Relaxed structures from a DFT study of Ti on Al's site at the coherent twin boundary on (111) in Al3Sc (Pm-3m)

They can include metastable forms and reference structures, such as a clean host or a free molecule. Learned potentials proposed many of the starting structures, and made any amorphous part.

A guest at one site (Al125Sc42Ti, net moment 2.2 μB), relaxed in r2SCAN:
168
Lattice="8.6692 -5.0052 0 0 10.0104 0 0 0 32.9508" pbc="T T T"
Sc 5.774 -3.333 1.222
Al 8.665 -3.335 1.227
Al 1.441 -0.833 1.226
Al 4.331 -0.831 1.227
Al 7.221 -0.832 1.226
Sc 2.884 1.671 1.222
Al 5.777 1.667 1.223
Al 1.442 4.173 1.224
Al 4.33 4.174 1.221
Al 7.224 4.174 1.223
Sc 0 6.674 1.215
Al 2.886 6.675 1.224
Sc 8.664 -5.003 3.595
Al 7.222 -2.497 3.583
Al 2.884 -0.001 3.583
Sc 5.775 0.004 3.595
Al 8.668 0.002 3.584
Al 1.447 2.505 3.594
Al 4.32 2.502 3.576
Al 7.235 2.496 3.562
Sc 2.884 5.008 3.581
Al 5.773 5.018 3.576
Al 1.442 7.508 3.584
Al 4.334 7.505 3.594
Al 5.775 -1.671 5.932
Al 1.445 0.839 5.932
Al 4.335 0.839 5.941
Al 7.238 0.827 5.944
Sc 5.812 3.318 5.885
Al 1.457 5.832 5.942
Al 7.22 5.837 5.941
Al 0.013 8.334 5.944
Sc 2.888 -1.662 5.964
Sc 8.662 -1.67 5.964
Al 2.912 3.352 5.974
Al 4.333 5.812 5.974
Al 8.667 -3.433 8.292
Sc 5.799 -3.288 8.292
Al 4.417 -0.784 8.292
Al 7.155 -0.772 8.292
Sc 2.858 1.627 8.292
Al 5.787 1.615 8.292
Ti 4.432 4.115 8.292
Al 1.605 4.202 8.292
Al 7.274 4.191 8.292
Al 2.943 6.519 8.292
Sc 0.041 6.65 8.292
Al 1.357 9.205 8.292
Sc 2.888 -1.662 10.619
Sc 8.662 -1.67 10.619
Al 4.335 0.839 10.642
Al 7.238 0.827 10.639
Al 2.912 3.352 10.609
Al 1.457 5.832 10.641
Al 4.333 5.812 10.609
Al 7.22 5.837 10.642
Al 0.013 8.334 10.639
Al 5.775 -1.671 10.651
Al 1.445 0.839 10.651
Sc 5.812 3.318 10.698
Sc 8.664 -5.003 12.988
Al 7.222 -2.497 13
Al 2.884 -0.001 13
Sc 5.775 0.004 12.988
Al 8.668 0.002 12.999
Al 1.447 2.505 12.99
Al 4.32 2.502 13.007
Al 7.235 2.496 13.021
Sc 2.884 5.008 13.002
Al 5.773 5.018 13.007
Al 1.442 7.508 12.999
Al 4.334 7.505 12.99
Sc 5.774 -3.333 15.361
Al 8.665 -3.335 15.356
Al 1.441 -0.833 15.357
Al 4.331 -0.831 15.356
Al 7.221 -0.832 15.357
Sc 2.884 1.671 15.361
Al 5.777 1.667 15.36
Al 1.442 4.173 15.359
Al 4.33 4.174 15.362
Al 7.224 4.174 15.36
Sc 0 6.674 15.368
Al 2.886 6.675 15.359
Al 7.222 -4.17 17.717
Sc 2.886 -1.666 17.716
Al 5.776 -1.665 17.716
Sc 8.665 -1.667 17.716
Al 1.44 0.836 17.716
Al 4.332 0.836 17.717
Al 7.22 0.836 17.719
Al 2.886 3.341 17.717
Sc 5.777 3.338 17.716
Al 8.665 3.34 17.719
Al 1.442 5.841 17.719
Al 4.329 5.84 17.717
Sc 8.666 -5.003 20.083
Al 4.329 -2.5 20.075
Al 7.221 -2.5 20.075
Al 2.886 0.001 20.075
Sc 5.776 0.002 20.083
Al 8.665 0.001 20.076
Al 1.44 2.506 20.075
Al 4.333 2.506 20.076
Al 7.219 2.506 20.077
Sc 2.886 5.007 20.083
Al 5.776 5.005 20.076
Al 1.442 7.511 20.076
Sc 5.776 -3.335 22.442
Al 8.665 -3.333 22.425
Al 1.442 -0.833 22.425
Al 4.329 -0.832 22.425
Al 7.222 -0.833 22.425
Sc 2.886 1.671 22.442
Al 5.776 1.672 22.425
Sc 8.665 1.671 22.442
Al 1.439 4.172 22.425
Al 4.332 4.173 22.425
Al 7.219 4.172 22.425
Al 2.886 6.678 22.425
Al 7.293 -4.211 24.767
Sc 2.886 -1.667 24.767
Sc 8.666 -1.666 24.767
Al 5.776 -1.583 24.767
Al 1.369 0.795 24.767
Al 4.404 0.794 24.767
Al 7.148 0.794 24.767
Sc 5.775 3.339 24.767
Al 2.885 3.423 24.767
Al 8.665 3.423 24.767
Al 1.514 5.8 24.767
Al 4.258 5.8 24.767
Sc 5.776 -3.335 27.092
Al 8.665 -3.333 27.109
Al 1.442 -0.833 27.109
Al 4.329 -0.832 27.109
Al 7.222 -0.833 27.109
Sc 2.886 1.671 27.092
Al 5.776 1.672 27.109
Sc 8.665 1.671 27.092
Al 1.439 4.172 27.109
Al 4.332 4.173 27.109
Al 7.219 4.172 27.109
Al 2.886 6.678 27.109
Sc 8.666 -5.003 29.451
Al 4.329 -2.5 29.459
Al 7.221 -2.5 29.459
Al 2.886 0.001 29.459
Sc 5.776 0.002 29.451
Al 8.665 0.001 29.458
Al 1.44 2.506 29.459
Al 4.333 2.506 29.458
Al 7.219 2.506 29.457
Sc 2.886 5.007 29.451
Al 5.776 5.005 29.458
Al 1.442 7.511 29.458
Al 7.222 -4.17 31.817
Sc 2.886 -1.666 31.818
Al 5.776 -1.665 31.818
Sc 8.665 -1.667 31.818
Al 1.44 0.836 31.818
Al 4.332 0.836 31.817
Al 7.22 0.836 31.815
Al 2.886 3.341 31.817
Sc 5.777 3.338 31.817
Al 8.665 3.34 31.815
Al 1.442 5.841 31.815
Al 4.329 5.84 31.817

A guest at one site (Al125Sc42Ti, net moment 1.9 μB), relaxed in r2SCAN:
168
Lattice="8.6692 -5.0052 0 0 10.0104 0 0 0 32.9508" pbc="T T T"
Sc 5.788 -3.329 1.224
Al 1.458 -0.828 1.225
Al 4.338 -0.827 1.232
Al 7.23 -0.827 1.222
Al 0.013 1.677 1.225
Sc 2.903 1.676 1.215
Al 5.789 1.672 1.225
Al 1.453 4.171 1.232
Al 4.343 4.177 1.225
Al 7.227 4.172 1.217
Sc 0.011 6.677 1.224
Al 2.899 6.675 1.222
Al 4.339 -2.494 3.579
Al 7.233 -2.504 3.59
Al 2.881 0.025 3.62
Sc 5.796 -0.001 3.593
Al 1.462 2.482 3.62
Al 4.339 2.505 3.584
Al 7.227 2.5 3.592
Al 0.01 5.005 3.579
Sc 2.897 5.02 3.593
Al 5.779 5.009 3.592
Sc 8.65 4.994 3.559
Al 1.448 7.516 3.59
Al 5.778 -1.671 5.945
Al 4.293 0.839 5.934
Al 7.214 0.848 5.945
Al 2.873 3.298 5.934
Al 1.442 5.839 5.945
Al 4.342 5.824 5.945
Al 7.253 -4.176 5.954
Sc 8.645 -1.63 5.962
Ti 1.431 0.826 5.967
Sc 5.776 3.335 5.961
Sc 2.911 8.301 5.962
Al 0.01 8.37 5.954
Al 1.382 -0.792 8.279
Al 4.393 -0.793 8.298
Al 7.142 -0.805 8.306
Al 0.005 1.593 8.279
Al 5.775 1.585 8.289
Sc 8.657 1.648 8.297
Sc 2.902 1.676 8.319
Al 1.51 4.201 8.298
Al 4.261 4.209 8.289
Al 7.287 4.207 8.289
Al 2.874 6.588 8.306
Sc 5.756 6.673 8.297
Al 5.774 -1.678 10.643
Sc 8.664 -1.67 10.637
Al 4.329 0.829 10.648
Al 7.218 0.831 10.642
Al 2.883 3.334 10.648
Sc 5.769 3.331 10.634
Al 8.664 3.344 10.626
Al 1.434 5.84 10.643
Al 4.328 5.835 10.642
Al 7.228 5.831 10.626
Sc 2.886 8.338 10.637
Al 1.433 0.828 10.652
Al 7.218 -2.508 12.997
Al 2.882 -0.001 13
Sc 5.774 -0.005 12.989
Al 8.663 -0.002 12.999
Al 1.44 2.496 13
Al 4.328 2.499 13.001
Al 7.218 2.499 12.998
Sc 2.883 5.002 12.989
Al 5.773 5.002 12.998
Sc 8.659 4.999 12.989
Al 1.437 7.505 12.997
Al 4.329 7.503 12.999
Al 8.665 -3.34 15.357
Al 4.33 -0.836 15.357
Al 7.218 -0.836 15.357
Sc 2.885 1.666 15.36
Al 5.775 1.666 15.355
Sc 8.665 1.667 15.359
Al 1.441 4.168 15.357
Al 4.33 4.168 15.355
Al 7.221 4.169 15.357
Al 2.885 6.669 15.357
Sc 5.776 6.671 15.359
Al 1.44 9.174 15.357
Al 5.777 -1.669 17.714
Sc 8.666 -1.67 17.713
Al 1.441 0.832 17.715
Al 4.332 0.832 17.715
Al 7.22 0.832 17.713
Al 2.886 3.335 17.715
Sc 5.776 3.335 17.713
Al 8.666 3.337 17.714
Al 1.443 5.837 17.714
Al 4.331 5.837 17.713
Al 7.223 5.837 17.714
Sc 2.887 8.34 17.713
Al 7.225 -2.502 20.073
Al 2.888 -0.002 20.073
Sc 5.778 -0.001 20.079
Al 8.668 -0.003 20.073
Al 1.442 2.502 20.073
Al 4.335 2.503 20.073
Al 7.221 2.503 20.073
Sc 2.889 5.004 20.079
Al 5.778 5.002 20.073
Sc 8.668 5.004 20.08
Al 1.445 7.508 20.073
Al 4.332 7.508 20.073
Sc 5.78 -3.337 22.439
Al 1.446 -0.835 22.422
Al 4.333 -0.835 22.422
Al 7.226 -0.835 22.422
Al 0 1.67 22.422
Sc 2.89 1.669 22.441
Al 5.78 1.67 22.422
Al 1.444 4.17 22.422
Al 4.337 4.171 22.422
Al 7.224 4.17 22.422
Sc 0 6.674 22.439
Al 2.89 6.676 22.422
Al 7.299 -4.212 24.765
Sc 2.892 -1.667 24.765
Al 5.782 -1.583 24.765
Al 1.373 0.793 24.765
Al 4.41 0.793 24.765
Al 7.153 0.793 24.765
Sc 0.002 3.338 24.765
Sc 5.781 3.338 24.765
Al 2.891 3.423 24.765
Al 1.52 5.799 24.765
Al 4.263 5.799 24.765
Al 0.002 8.427 24.765
Sc 5.783 -3.335 27.09
Al 1.449 -0.832 27.108
Al 4.337 -0.833 27.108
Al 7.23 -0.834 27.108
Al 0.004 1.671 27.108
Sc 2.893 1.67 27.09
Al 5.784 1.672 27.107
Al 1.447 4.172 27.108
Al 4.34 4.173 27.107
Al 7.227 4.173 27.107
Sc 0.003 6.676 27.09
Al 2.893 6.678 27.108
Sc 0.005 0.003 29.449
Sc 5.785 0.003 29.448
Sc 2.895 5.008 29.448
Al 4.339 -2.499 29.458
Al 7.231 -2.499 29.458
Al 2.895 0.002 29.458
Al 1.45 2.506 29.458
Al 4.341 2.506 29.458
Al 7.229 2.507 29.457
Al 0.005 5.007 29.458
Al 5.785 5.007 29.457
Al 1.451 7.511 29.458
Al 7.232 -4.167 31.817
Sc 2.899 -1.663 31.819
Al 5.787 -1.663 31.817
Al 1.453 0.839 31.815
Al 4.344 0.838 31.815
Al 7.231 0.838 31.816
Sc 0.009 3.342 31.819
Al 2.898 3.343 31.815
Sc 5.786 3.341 31.816
Al 1.454 5.843 31.817
Al 4.341 5.843 31.816
Al 0.007 8.346 31.817

A guest at one site (Al125Sc42Ti, net moment 2.1 μB), relaxed in r2SCAN:
168
Lattice="8.6692 -5.0052 0 0 10.0104 0 0 0 32.9508" pbc="T T T"
Sc 5.792 -3.318 1.222
Al 1.448 -0.836 1.235
Al 4.344 -0.821 1.235
Al 7.23 -0.82 1.222
Al 0 1.672 1.235
Sc 2.873 1.658 1.193
Al 1.461 4.172 1.235
Al 7.233 4.176 1.227
Sc 0.022 6.675 1.222
Al 2.905 6.672 1.222
Al 5.778 1.693 1.259
Al 4.355 4.157 1.259
Al 7.231 -2.519 3.595
Sc 0 0 3.6
Al 2.901 0.032 3.606
Sc 5.802 -0.039 3.605
Al 8.668 0.002 3.596
Al 1.478 2.496 3.606
Ti 4.333 2.501 3.589
Al 7.187 2.508 3.583
Sc 2.867 5.044 3.605
Al 5.766 4.97 3.583
Al 1.434 7.522 3.595
Al 4.336 7.506 3.596
Al 7.21 0.832 5.95
Al 4.313 0.85 5.922
Al 2.893 3.31 5.922
Al 8.666 3.33 5.944
Al 4.326 5.828 5.95
Al 7.217 5.84 5.944
Al 5.766 -1.668 5.962
Sc 8.647 -1.67 5.975
Al 1.433 0.827 5.956
Sc 5.791 3.344 6.004
Al 1.438 5.828 5.962
Sc 2.877 8.324 5.975
Al 8.654 -3.428 8.298
Al 4.398 -0.796 8.294
Al 7.14 -0.801 8.304
Al 5.762 1.575 8.298
Sc 2.871 1.658 8.309
Sc 8.654 1.659 8.296
Al 1.51 4.206 8.294
Al 4.245 4.203 8.298
Al 7.289 4.208 8.305
Al 2.876 6.584 8.304
Sc 5.764 6.665 8.296
Al 1.358 9.208 8.298
Al 5.771 -1.678 10.642
Sc 8.661 -1.675 10.626
Al 1.435 0.828 10.647
Al 4.324 0.827 10.642
Al 7.216 0.829 10.641
Al 2.879 3.331 10.642
Sc 5.768 3.33 10.625
Al 8.658 3.33 10.641
Al 1.432 5.836 10.642
Al 4.326 5.835 10.641
Al 7.213 5.833 10.641
Sc 2.88 8.338 10.626
Al 7.214 -2.509 12.993
Al 2.882 -0.003 12.994
Sc 5.772 -0.004 12.986
Al 8.661 -0.002 12.992
Al 1.438 2.497 12.994
Al 4.326 2.497 12.994
Al 7.217 2.498 12.993
Sc 2.882 5.001 12.986
Al 5.772 5.001 12.993
Sc 8.661 5 12.988
Al 1.434 7.502 12.993
Al 4.329 7.502 12.992
Al 8.664 -3.341 15.354
Al 4.331 -0.837 15.353
Al 7.218 -0.836 15.352
Sc 2.884 1.665 15.356
Al 5.774 1.666 15.351
Sc 8.664 1.666 15.355
Al 1.441 4.169 15.353
Al 4.329 4.167 15.351
Al 7.22 4.168 15.353
Al 2.885 6.669 15.352
Sc 5.775 6.671 15.355
Al 1.439 9.174 15.354
Al 5.777 -1.668 17.712
Sc 8.667 -1.67 17.709
Al 1.44 0.832 17.712
Al 4.333 0.832 17.712
Al 7.221 0.832 17.712
Al 2.887 3.336 17.712
Sc 5.777 3.335 17.709
Al 8.667 3.337 17.712
Al 1.444 5.837 17.712
Al 4.332 5.838 17.712
Al 7.223 5.837 17.712
Sc 2.887 8.34 17.709
Al 4.334 -2.501 20.07
Al 7.226 -2.502 20.071
Sc 0 0 20.078
Al 2.89 -0.002 20.07
Sc 5.78 0.001 20.078
Al 1.444 2.504 20.07
Al 4.336 2.504 20.07
Al 7.223 2.503 20.07
Al 0.001 5.004 20.07
Sc 2.891 5.005 20.078
Al 5.78 5.004 20.07
Al 1.447 7.509 20.071
Sc 5.783 -3.335 22.438
Al 1.449 -0.833 22.421
Al 4.336 -0.833 22.421
Al 7.229 -0.833 22.42
Al 0.003 1.671 22.421
Sc 2.893 1.67 22.437
Al 5.783 1.672 22.42
Al 1.447 4.172 22.421
Al 4.34 4.172 22.42
Al 7.227 4.172 22.42
Sc 0.003 6.676 22.438
Al 2.893 6.677 22.42
Al 7.304 -4.21 24.763
Sc 2.895 -1.666 24.763
Al 5.785 -1.58 24.764
Al 1.378 0.796 24.763
Al 4.413 0.796 24.763
Al 7.156 0.796 24.764
Sc 0.005 3.34 24.763
Sc 5.785 3.34 24.763
Al 2.896 3.423 24.763
Al 1.524 5.8 24.764
Al 4.267 5.8 24.764
Al 0.006 8.431 24.763
Sc 5.788 -3.332 27.086
Al 1.455 -0.83 27.105
Al 4.341 -0.83 27.107
Al 7.233 -0.831 27.107
Al 0.009 1.675 27.105
Sc 2.897 1.673 27.09
Al 5.787 1.675 27.107
Al 1.451 4.174 27.107
Al 4.345 4.174 27.107
Al 7.232 4.175 27.105
Sc 0.008 6.678 27.086
Al 2.897 6.68 27.107
Sc 0.009 0.005 29.444
Al 4.344 -2.495 29.458
Al 7.236 -2.496 29.457
Al 2.899 0.003 29.458
Sc 5.792 0.007 29.45
Al 1.452 2.51 29.458
Al 4.347 2.51 29.456
Al 7.234 2.509 29.455
Al 0.011 5.01 29.458
Sc 2.902 5.012 29.45
Al 5.79 5.01 29.455
Al 1.457 7.514 29.457
Al 7.239 -4.163 31.816
Sc 2.905 -1.662 31.824
Al 5.794 -1.661 31.813
Al 1.449 0.836 31.806
Al 4.355 0.842 31.816
Al 7.231 0.843 31.823
Sc 0.014 3.347 31.824
Sc 5.797 3.347 31.809
Al 2.907 3.35 31.816
Al 1.459 5.848 31.813
Al 4.345 5.841 31.823
Al 0.014 8.35 31.816

A guest at one site (Al125Sc42Ti, net moment 2.1 μB), relaxed in r2SCAN:
168
Lattice="8.6692 -5.0052 0 0 10.0104 0 0 0 32.9508" pbc="T T T"
Al 8.657 -3.37 1.22
Sc 5.757 -3.298 1.231
Al 4.328 -0.817 1.233
Al 7.223 -0.833 1.233
Sc 2.891 1.669 1.231
Al 5.793 1.701 1.247
Al 1.456 4.157 1.233
Al 4.37 4.166 1.247
Ti 7.225 4.171 1.233
Sc 0.023 6.635 1.231
Al 2.89 6.672 1.233
Al 1.41 9.182 1.22
Al 7.216 -2.516 3.594
Sc 0.017 0.01 3.64
Al 2.888 -0.002 3.594
Sc 5.767 -0.018 3.612
Al 8.655 0.002 3.606
Al 1.442 2.503 3.594
Al 4.325 2.497 3.602
Al 7.205 2.517 3.569
Sc 2.868 5.004 3.612
Al 5.782 4.981 3.569
Al 1.429 7.507 3.594
Al 4.33 7.495 3.606
Al 7.214 0.834 5.949
Al 4.329 5.831 5.949
Al 5.765 -1.676 5.957
Sc 8.653 -1.676 5.966
Al 1.44 0.832 5.965
Al 4.32 0.827 5.955
Al 2.876 3.328 5.955
Sc 5.763 3.327 5.982
Al 8.653 3.324 5.954
Al 1.431 5.831 5.957
Al 7.205 5.831 5.954
Sc 2.875 8.332 5.966
Al 8.66 -3.426 8.298
Al 4.396 -0.801 8.298
Al 7.143 -0.8 8.297
Al 5.768 1.577 8.3
Sc 2.88 1.663 8.305
Sc 8.656 1.663 8.298
Al 1.504 4.207 8.298
Al 4.25 4.207 8.3
Al 7.287 4.207 8.301
Al 2.879 6.586 8.297
Sc 5.769 6.665 8.298
Al 1.363 9.212 8.298
Al 5.772 -1.673 10.64
Sc 8.662 -1.674 10.627
Al 1.439 0.831 10.645
Al 4.327 0.83 10.643
Al 7.217 0.829 10.642
Al 2.882 3.332 10.643
Sc 5.771 3.332 10.626
Al 8.661 3.332 10.643
Al 1.437 5.835 10.64
Al 4.327 5.836 10.642
Al 7.216 5.835 10.643
Sc 2.881 8.338 10.627
Al 7.217 -2.507 12.993
Al 2.884 -0.001 12.993
Sc 5.775 -0.004 12.986
Al 8.664 -0.001 12.992
Al 1.441 2.498 12.993
Al 4.328 2.499 12.992
Al 7.22 2.499 12.993
Sc 2.884 5.003 12.986
Al 5.774 5.003 12.993
Sc 8.664 5.002 12.986
Al 1.437 7.504 12.993
Al 4.331 7.504 12.992
Al 8.667 -3.34 15.351
Al 4.333 -0.835 15.352
Al 7.221 -0.835 15.351
Sc 2.887 1.667 15.355
Al 5.777 1.665 15.352
Sc 8.667 1.667 15.354
Al 1.444 4.17 15.352
Al 4.331 4.17 15.352
Al 7.223 4.17 15.351
Al 2.887 6.671 15.351
Sc 5.777 6.672 15.354
Al 1.441 9.175 15.351
Al 7.225 -4.171 17.71
Sc 2.89 -1.668 17.707
Al 5.779 -1.667 17.71
Al 1.444 0.834 17.71
Al 4.336 0.833 17.71
Al 7.223 0.833 17.71
Sc 0 3.337 17.707
Al 2.89 3.338 17.71
Sc 5.779 3.337 17.708
Al 1.446 5.839 17.71
Al 4.333 5.839 17.71
Al 0 8.343 17.71
Al 4.335 -2.501 20.068
Al 7.228 -2.5 20.068
Sc 0.002 0.001 20.076
Al 2.892 0 20.068
Sc 5.782 0.001 20.077
Al 1.446 2.505 20.068
Al 4.339 2.505 20.07
Al 7.225 2.505 20.069
Al 0.002 5.005 20.068
Sc 2.892 5.007 20.077
Al 5.782 5.005 20.069
Al 1.449 7.51 20.068
Sc 5.784 -3.334 22.436
Al 1.451 -0.832 22.418
Al 4.338 -0.832 22.418
Al 7.231 -0.832 22.419
Al 0.005 1.673 22.418
Sc 2.894 1.671 22.435
Al 5.784 1.673 22.419
Al 1.449 4.173 22.418
Al 4.341 4.173 22.419
Al 7.227 4.173 22.419
Sc 0.005 6.676 22.436
Al 2.895 6.678 22.419
Al 7.305 -4.208 24.762
Sc 2.897 -1.664 24.759
Al 5.787 -1.58 24.763
Al 1.38 0.796 24.76
Al 4.416 0.797 24.761
Al 7.16 0.796 24.762
Sc 0.008 3.341 24.759
Sc 5.787 3.341 24.761
Al 2.898 3.426 24.761
Al 1.525 5.802 24.763
Al 4.27 5.802 24.762
Al 0.008 8.431 24.762
Sc 5.792 -3.33 27.089
Al 1.458 -0.829 27.103
Al 4.344 -0.83 27.104
Al 7.237 -0.829 27.106
Al 0.011 1.677 27.103
Sc 2.899 1.674 27.082
Al 5.79 1.674 27.105
Al 1.453 4.177 27.104
Al 4.345 4.177 27.105
Al 7.235 4.177 27.103
Sc 0.013 6.681 27.089
Al 2.9 6.682 27.106
Sc 0.017 0.01 29.44
Al 4.34 2.506 29.447
Al 4.345 -2.493 29.452
Al 7.237 -2.501 29.462
Al 2.903 0.005 29.455
Sc 5.795 0.006 29.452
Al 1.456 2.512 29.455
Al 7.243 2.511 29.456
Al 0.014 5.009 29.452
Sc 2.903 5.015 29.452
Al 5.796 5.017 29.456
Al 1.453 7.518 29.462
Sc 2.912 -1.667 31.816
Al 5.794 -1.667 31.811
Al 1.454 0.839 31.816
Al 4.34 0.834 31.824
Al 7.231 0.846 31.823
Al 2.892 3.342 31.824
Sc 5.765 3.328 31.789
Sc 0.012 3.355 31.816
Al 8.668 3.361 31.849
Al 4.348 5.84 31.823
Al 7.244 5.826 31.849
Al 1.453 5.852 31.811
